Relaxed crystal structures

NaCuNb2O6 (C2/m), relaxed in r2SCAN:
{"group": "C2/m", "cell": {"a": 9.514, "b": 8.547, "c": 6.766, "beta": 88.34}, "sites": [["Na", "4g", 0, 0.3009, 0], ["Cu", "4i", 0.2302, 0, 0.7852], ["Nb", "4h", 0, 0.2039, 0.5], ["Nb", "4i", 0.244, 0, 0.2668], ["O", "4i", 0.1295, 0, 0.5612], ["O", "4i", 0.3234, 0, 0.0134], ["O", "8j", 0.1052, 0.1654, 0.2465], ["O", "8j", 0.3782, 0.1592, 0.3764]]}

KCuNb2O6 (C2/m), no spin, relaxed in r2SCAN:
{"group": "C2/m", "cell": {"a": 9.671, "b": 8.695, "c": 7.14, "beta": 90.88}, "sites": [["K", "4g", 0, 0.3032, 0], ["Cu", "4i", 0.2108, 0, 0.8013], ["Nb", "4h", 0, 0.2041, 0.5], ["Nb", "4i", 0.2409, 0, 0.2893], ["O", "4i", 0.1307, 0, 0.5691], ["O", "4i", 0.2818, 0, 0.037], ["O", "8j", 0.104, 0.1629, 0.2732], ["O", "8j", 0.3805, 0.158, 0.3773]]}

KCuNb2O6 (C2/m), relaxed in r2SCAN:
{"group": "C2/m", "cell": {"a": 9.672, "b": 8.694, "c": 7.139, "beta": 90.88}, "sites": [["K", "4g", 0, 0.3034, 0], ["Cu", "4i", 0.2108, 0, 0.8012], ["Nb", "4h", 0, 0.2041, 0.5], ["Nb", "4i", 0.2408, 0, 0.2893], ["O", "4i", 0.1307, 0, 0.5691], ["O", "4i", 0.2819, 0, 0.0369], ["O", "8j", 0.104, 0.163, 0.2731], ["O", "8j", 0.3806, 0.158, 0.3773]]}
